Relaxed structures from a DFT study of HF adsorbed on bare wurtzite ZnO(10-10)

They can include metastable forms and reference structures, such as a clean host or a free molecule. Learned potentials proposed many of the starting structures, and made any amorphous part.

A slab (FHO64Zn64), relaxed in r2SCAN+rVV10 with the first 64 atoms held:
130
Lattice="12.9027 0 0 0 10.3924 0 0 0 26" pbc="T T F"
O 1.611 1.972 5
O 4.837 1.972 5
O 8.062 1.972 5
O 11.288 1.972 5
O 1.611 7.168 5
O 4.837 7.168 5
O 8.062 7.168 5
O 11.288 7.168 5
Zn 1.607 0.163 5.344
Zn 4.833 0.163 5.344
Zn 8.059 0.163 5.344
Zn 11.284 0.163 5.344
Zn 1.607 5.359 5.344
Zn 4.833 5.359 5.344
Zn 8.059 5.359 5.344
Zn 11.284 5.359 5.344
Zn 3.224 2.578 5.815
Zn 6.45 2.578 5.815
Zn 9.675 2.578 5.815
Zn 12.901 2.578 5.815
Zn 3.224 7.774 5.815
Zn 6.45 7.774 5.815
Zn 9.675 7.774 5.815
Zn 12.901 7.774 5.815
O 3.22 4.541 5.964
O 6.446 4.541 5.964
O 9.671 4.541 5.964
O 12.897 4.541 5.964
O 3.22 9.737 5.964
O 6.446 9.737 5.964
O 9.671 9.737 5.964
O 12.897 9.737 5.964
O 0.003 1.941 7.765
O 3.228 1.941 7.765
O 6.454 1.941 7.765
O 9.68 1.941 7.765
O 0.003 7.137 7.765
O 3.228 7.137 7.765
O 6.454 7.137 7.765
O 9.68 7.137 7.765
Zn -0.001 5.179 7.878
Zn 3.225 5.179 7.878
Zn 6.45 5.179 7.878
Zn 9.676 5.179 7.878
Zn -0.001 10.376 7.878
Zn 3.225 10.376 7.878
Zn 6.45 10.376 7.878
Zn 9.676 10.376 7.878
Zn 1.616 2.556 8.675
Zn 4.841 2.556 8.675
Zn 8.067 2.556 8.675
Zn 11.293 2.556 8.675
Zn 1.616 7.752 8.675
Zn 4.841 7.752 8.675
Zn 8.067 7.752 8.675
Zn 11.293 7.752 8.675
O 1.612 4.53 8.758
O 4.838 4.53 8.758
O 8.064 4.53 8.758
O 11.289 4.53 8.758
O 1.612 9.726 8.758
O 4.838 9.726 8.758
O 8.064 9.726 8.758
O 11.289 9.726 8.758
O 1.614 1.936 10.551
O 4.818 1.939 10.565
O 8.066 1.932 10.564
O 11.313 1.939 10.565
Zn 8.065 5.149 10.642
Zn 1.613 5.157 10.634
Zn 4.848 5.151 10.639
Zn 11.281 5.151 10.639
O 1.614 7.135 10.561
O 4.844 7.131 10.562
O 8.066 7.127 10.558
O 11.288 7.131 10.562
Zn 1.613 10.367 10.624
Zn 4.838 10.362 10.634
Zn 8.065 10.352 10.646
Zn 11.292 10.362 10.633
Zn 6.441 2.569 11.445
Zn 9.69 2.569 11.445
Zn 3.23 7.754 11.445
Zn 6.457 7.783 11.438
Zn 9.675 7.783 11.438
Zn 12.901 7.754 11.445
Zn 0.032 2.605 11.479
Zn 3.197 2.605 11.479
O 6.455 4.529 11.547
O 9.675 4.529 11.547
O 3.229 4.564 11.539
O 12.901 4.564 11.539
O 0.013 9.718 11.546
O 3.215 9.718 11.546
O 6.445 9.74 11.557
O 9.685 9.74 11.557
O 0.017 1.968 13.349
O 3.211 1.968 13.349
O 6.461 7.129 13.346
O 9.67 7.129 13.346
Zn 3.314 0.043 13.403
Zn 12.817 0.043 13.403
O 6.441 1.938 13.364
O 9.69 1.938 13.364
O 0.01 7.129 13.372
O 3.219 7.129 13.372
Zn 0.027 5.12 13.497
Zn 3.2 5.12 13.497
Zn 6.457 5.16 13.493
Zn 9.674 5.161 13.493
Zn 6.446 10.369 13.514
Zn 9.684 10.369 13.514
Zn 8.066 2.745 13.972
Zn 4.819 2.767 13.983
Zn 11.312 2.767 13.983
Zn 1.614 7.868 14.014
Zn 4.851 7.921 13.977
Zn 11.28 7.921 13.977
Zn 8.066 7.953 13.974
O 1.614 4.509 14.315
O 4.84 4.583 14.31
O 8.065 4.556 14.312
O 11.29 4.583 14.31
O 4.822 9.734 14.313
O 11.309 9.734 14.313
O 1.614 9.755 14.28
O 8.065 9.762 14.319
Zn 1.614 2.635 14.421
H 1.614 10.376 15.094
F 1.614 1.3 15.765

A slab (FHO64Zn64), relaxed in r2SCAN+rVV10 with the first 64 atoms held:
130
Lattice="12.9027 0 0 0 10.3924 0 0 0 26" pbc="T T F"
O 1.611 1.972 5
O 4.837 1.972 5
O 8.062 1.972 5
O 11.288 1.972 5
O 1.611 7.168 5
O 4.837 7.168 5
O 8.062 7.168 5
O 11.288 7.168 5
Zn 1.607 0.163 5.344
Zn 4.833 0.163 5.344
Zn 8.059 0.163 5.344
Zn 11.284 0.163 5.344
Zn 1.607 5.359 5.344
Zn 4.833 5.359 5.344
Zn 8.059 5.359 5.344
Zn 11.284 5.359 5.344
Zn 3.224 2.578 5.815
Zn 6.45 2.578 5.815
Zn 9.675 2.578 5.815
Zn 12.901 2.578 5.815
Zn 3.224 7.774 5.815
Zn 6.45 7.774 5.815
Zn 9.675 7.774 5.815
Zn 12.901 7.774 5.815
O 3.22 4.541 5.964
O 6.446 4.541 5.964
O 9.671 4.541 5.964
O 12.897 4.541 5.964
O 3.22 9.737 5.964
O 6.446 9.737 5.964
O 9.671 9.737 5.964
O 12.897 9.737 5.964
O 0.003 1.941 7.765
O 3.228 1.941 7.765
O 6.454 1.941 7.765
O 9.68 1.941 7.765
O 0.003 7.137 7.765
O 3.228 7.137 7.765
O 6.454 7.137 7.765
O 9.68 7.137 7.765
Zn -0.001 5.179 7.878
Zn 3.225 5.179 7.878
Zn 6.45 5.179 7.878
Zn 9.676 5.179 7.878
Zn -0.001 10.376 7.878
Zn 3.225 10.376 7.878
Zn 6.45 10.376 7.878
Zn 9.676 10.376 7.878
Zn 1.616 2.556 8.675
Zn 4.841 2.556 8.675
Zn 8.067 2.556 8.675
Zn 11.293 2.556 8.675
Zn 1.616 7.752 8.675
Zn 4.841 7.752 8.675
Zn 8.067 7.752 8.675
Zn 11.293 7.752 8.675
O 1.612 4.53 8.758
O 4.838 4.53 8.758
O 8.064 4.53 8.758
O 11.289 4.53 8.758
O 1.612 9.726 8.758
O 4.838 9.726 8.758
O 8.064 9.726 8.758
O 11.289 9.726 8.758
O 1.593 1.939 10.565
O 4.84 1.933 10.564
O 8.087 1.939 10.565
O 11.291 1.936 10.551
Zn 4.839 5.15 10.642
Zn 1.623 5.151 10.639
Zn 8.056 5.151 10.639
Zn 11.29 5.157 10.634
O 1.618 7.131 10.562
O 4.84 7.128 10.559
O 8.062 7.131 10.562
O 11.291 7.136 10.561
Zn 1.612 10.363 10.633
Zn 4.839 10.352 10.646
Zn 8.066 10.363 10.633
Zn 11.29 10.367 10.624
Zn 3.216 2.569 11.446
Zn 6.464 2.569 11.446
Zn 0.005 7.755 11.445
Zn 3.231 7.783 11.439
Zn 6.449 7.783 11.439
Zn 9.675 7.755 11.445
Zn 9.709 2.605 11.479
Zn 12.874 2.605 11.479
O 3.229 4.53 11.547
O 6.449 4.53 11.547
O 0.003 4.565 11.539
O 9.675 4.565 11.539
O 9.689 9.718 11.545
O 12.892 9.718 11.545
O 3.219 9.741 11.557
O 6.459 9.741 11.557
O 9.693 1.969 13.348
O 12.889 1.969 13.348
O 3.235 7.13 13.347
O 6.445 7.13 13.347
Zn 0.088 0.045 13.402
Zn 9.591 0.045 13.402
O 3.216 1.939 13.365
O 6.464 1.939 13.365
O 9.686 7.13 13.373
O 12.896 7.13 13.373
Zn 9.704 5.121 13.497
Zn 12.878 5.121 13.497
Zn 3.23 5.162 13.493
Zn 6.449 5.162 13.493
Zn 3.221 10.37 13.515
Zn 6.458 10.37 13.515
Zn 4.84 2.747 13.973
Zn 1.593 2.767 13.984
Zn 8.087 2.767 13.984
Zn 1.625 7.924 13.979
Zn 8.054 7.924 13.979
Zn 11.291 7.868 14.013
Zn 4.84 7.953 13.975
O 11.291 4.511 14.314
O 1.615 4.584 14.311
O 4.839 4.558 14.312
O 8.064 4.584 14.311
O 1.596 9.736 14.313
O 8.082 9.736 14.313
O 4.839 9.762 14.319
O 11.291 9.755 14.279
Zn 11.291 2.637 14.419
H 11.291 10.377 15.091
F 11.29 1.302 15.764

A slab (FHO64Zn64), relaxed in r2SCAN+rVV10 with the first 64 atoms held:
130
Lattice="12.9027 0 0 0 10.3924 0 0 0 26" pbc="T T F"
O 1.611 1.972 5
O 4.837 1.972 5
O 8.062 1.972 5
O 11.288 1.972 5
O 1.611 7.168 5
O 4.837 7.168 5
O 8.062 7.168 5
O 11.288 7.168 5
Zn 1.607 0.163 5.344
Zn 4.833 0.163 5.344
Zn 8.059 0.163 5.344
Zn 11.284 0.163 5.344
Zn 1.607 5.359 5.344
Zn 4.833 5.359 5.344
Zn 8.059 5.359 5.344
Zn 11.284 5.359 5.344
Zn 3.224 2.578 5.815
Zn 6.45 2.578 5.815
Zn 9.675 2.578 5.815
Zn 12.901 2.578 5.815
Zn 3.224 7.774 5.815
Zn 6.45 7.774 5.815
Zn 9.675 7.774 5.815
Zn 12.901 7.774 5.815
O 3.22 4.541 5.964
O 6.446 4.541 5.964
O 9.671 4.541 5.964
O 12.897 4.541 5.964
O 3.22 9.737 5.964
O 6.446 9.737 5.964
O 9.671 9.737 5.964
O 12.897 9.737 5.964
O 0.003 1.941 7.765
O 3.228 1.941 7.765
O 6.454 1.941 7.765
O 9.68 1.941 7.765
O 0.003 7.137 7.765
O 3.228 7.137 7.765
O 6.454 7.137 7.765
O 9.68 7.137 7.765
Zn -0.001 5.179 7.878
Zn 3.225 5.179 7.878
Zn 6.45 5.179 7.878
Zn 9.676 5.179 7.878
Zn -0.001 10.376 7.878
Zn 3.225 10.376 7.878
Zn 6.45 10.376 7.878
Zn 9.676 10.376 7.878
Zn 1.616 2.556 8.675
Zn 4.841 2.556 8.675
Zn 8.067 2.556 8.675
Zn 11.293 2.556 8.675
Zn 1.616 7.752 8.675
Zn 4.841 7.752 8.675
Zn 8.067 7.752 8.675
Zn 11.293 7.752 8.675
O 1.612 4.53 8.758
O 4.838 4.53 8.758
O 8.064 4.53 8.758
O 11.289 4.53 8.758
O 1.612 9.726 8.758
O 4.838 9.726 8.758
O 8.064 9.726 8.758
O 11.289 9.726 8.758
O 1.61 1.935 10.561
O 4.839 1.939 10.561
O 8.069 1.935 10.561
O 11.291 1.932 10.559
Zn 1.615 5.166 10.634
Zn 4.839 5.171 10.624
Zn 8.063 5.167 10.634
Zn 11.29 5.156 10.646
O 1.635 7.135 10.565
O 4.839 7.132 10.551
O 8.044 7.136 10.565
O 11.291 7.129 10.565
Zn 1.603 10.348 10.639
Zn 8.074 10.348 10.639
Zn 11.29 10.346 10.642
Zn 4.838 10.353 10.634
Zn 3.223 2.559 11.445
Zn 6.455 2.558 11.445
Zn 9.681 2.587 11.439
Zn 12.9 2.587 11.439
Zn 0.013 7.765 11.447
Zn 9.666 7.766 11.447
O 3.238 4.522 11.546
O 6.44 4.522 11.545
Zn 3.256 7.801 11.479
Zn 6.422 7.802 11.479
O 9.68 9.726 11.548
O 12.9 9.726 11.548
O 3.223 9.761 11.538
O 6.454 9.761 11.539
O 0.007 4.545 11.557
O 9.67 4.545 11.557
O 9.684 1.934 13.347
O 12.896 1.934 13.347
O 3.242 7.165 13.348
O 6.436 7.165 13.348
O 3.233 1.933 13.373
O 6.444 1.934 13.373
Zn 3.139 5.241 13.404
Zn 6.539 5.241 13.402
O 0.011 7.135 13.365
O 9.666 7.136 13.365
Zn 0.005 5.174 13.515
Zn 9.672 5.174 13.515
Zn 3.251 10.317 13.497
Zn 6.426 10.317 13.497
Zn 9.681 10.358 13.493
Zn 12.9 10.358 13.494
Zn 1.602 2.729 13.979
Zn 4.838 2.67 14.014
Zn 8.075 2.728 13.979
Zn 11.29 2.755 13.975
Zn 11.29 7.944 13.974
Zn 1.635 7.962 13.985
Zn 8.043 7.963 13.985
O 1.63 4.541 14.314
O 8.047 4.541 14.313
O 4.84 4.557 14.279
O 11.29 4.564 14.319
O 4.838 9.708 14.313
O 1.612 9.778 14.311
O 8.065 9.779 14.311
O 11.29 9.755 14.313
Zn 4.839 7.833 14.419
H 4.839 5.176 15.092
F 4.836 6.5 15.764

A slab (FHO64Zn64), relaxed in r2SCAN+rVV10 with the first 64 atoms held:
130
Lattice="12.9027 0 0 0 10.3924 0 0 0 26" pbc="T T F"
O 1.611 1.972 5
O 4.837 1.972 5
O 8.062 1.972 5
O 11.288 1.972 5
O 1.611 7.168 5
O 4.837 7.168 5
O 8.062 7.168 5
O 11.288 7.168 5
Zn 1.607 0.163 5.344
Zn 4.833 0.163 5.344
Zn 8.059 0.163 5.344
Zn 11.284 0.163 5.344
Zn 1.607 5.359 5.344
Zn 4.833 5.359 5.344
Zn 8.059 5.359 5.344
Zn 11.284 5.359 5.344
Zn 3.224 2.578 5.815
Zn 6.45 2.578 5.815
Zn 9.675 2.578 5.815
Zn 12.901 2.578 5.815
Zn 3.224 7.774 5.815
Zn 6.45 7.774 5.815
Zn 9.675 7.774 5.815
Zn 12.901 7.774 5.815
O 3.22 4.541 5.964
O 6.446 4.541 5.964
O 9.671 4.541 5.964
O 12.897 4.541 5.964
O 3.22 9.737 5.964
O 6.446 9.737 5.964
O 9.671 9.737 5.964
O 12.897 9.737 5.964
O 0.003 1.941 7.765
O 3.228 1.941 7.765
O 6.454 1.941 7.765
O 9.68 1.941 7.765
O 0.003 7.137 7.765
O 3.228 7.137 7.765
O 6.454 7.137 7.765
O 9.68 7.137 7.765
Zn -0.001 5.179 7.878
Zn 3.225 5.179 7.878
Zn 6.45 5.179 7.878
Zn 9.676 5.179 7.878
Zn -0.001 10.376 7.878
Zn 3.225 10.376 7.878
Zn 6.45 10.376 7.878
Zn 9.676 10.376 7.878
Zn 1.616 2.556 8.675
Zn 4.841 2.556 8.675
Zn 8.067 2.556 8.675
Zn 11.293 2.556 8.675
Zn 1.616 7.752 8.675
Zn 4.841 7.752 8.675
Zn 8.067 7.752 8.675
Zn 11.293 7.752 8.675
O 1.612 4.53 8.758
O 4.838 4.53 8.758
O 8.064 4.53 8.758
O 11.289 4.53 8.758
O 1.612 9.726 8.758
O 4.838 9.726 8.758
O 8.064 9.726 8.758
O 11.289 9.726 8.758
O 1.615 1.939 10.56
O 4.841 1.927 10.559
O 8.066 1.929 10.559
O 11.29 1.927 10.559
Zn 1.613 5.16 10.639
Zn 4.843 5.17 10.636
Zn 8.065 5.16 10.641
Zn 11.287 5.169 10.636
O 1.615 7.131 10.551
O 4.828 7.143 10.567
O 8.066 7.135 10.568
O 11.303 7.143 10.566
Zn 4.848 10.345 10.635
Zn 8.065 10.345 10.646
Zn 11.282 10.345 10.635
Zn 1.614 10.362 10.622
Zn 3.232 2.589 11.434
Zn 6.454 2.582 11.441
Zn 9.677 2.582 11.442
Zn 12.899 2.589 11.433
O 3.231 4.541 11.538
O 6.451 4.54 11.546
O 9.679 4.54 11.547
O 12.899 4.541 11.538
Zn 0.025 7.77 11.476
Zn 3.203 7.77 11.477
Zn 6.446 7.773 11.456
Zn 9.686 7.772 11.457
O 0.009 9.74 11.54
O 3.218 9.74 11.541
O 6.45 9.733 11.559
O 9.68 9.733 11.559
O 0.011 1.936 13.351
O 3.218 1.936 13.351
O 6.451 1.932 13.352
O 9.681 1.931 13.352
O 6.443 7.142 13.371
O 9.69 7.143 13.373
O 0.015 7.158 13.357
O 3.214 7.158 13.359
Zn 3.296 10.369 13.424
Zn 12.835 10.368 13.422
Zn 3.251 5.192 13.477
Zn 6.455 5.176 13.498
Zn 9.677 5.176 13.498
Zn 12.88 5.193 13.478
Zn 6.456 10.359 13.511
Zn 9.676 10.358 13.511
Zn 1.614 2.799 13.944
Zn 4.839 2.752 13.972
Zn 8.066 2.751 13.972
Zn 11.293 2.751 13.972
Zn 4.821 7.937 14.023
Zn 8.066 7.942 13.99
Zn 11.312 7.937 14.026
O 1.614 9.772 14.247
O 1.614 4.606 14.268
O 4.842 4.561 14.304
O 8.066 4.561 14.306
O 11.289 4.559 14.305
O 4.837 9.761 14.333
O 8.066 9.755 14.325
O 11.294 9.761 14.333
Zn 1.614 7.618 14.367
H 1.61 9.713 15.22
F 1.59 7.952 16.159
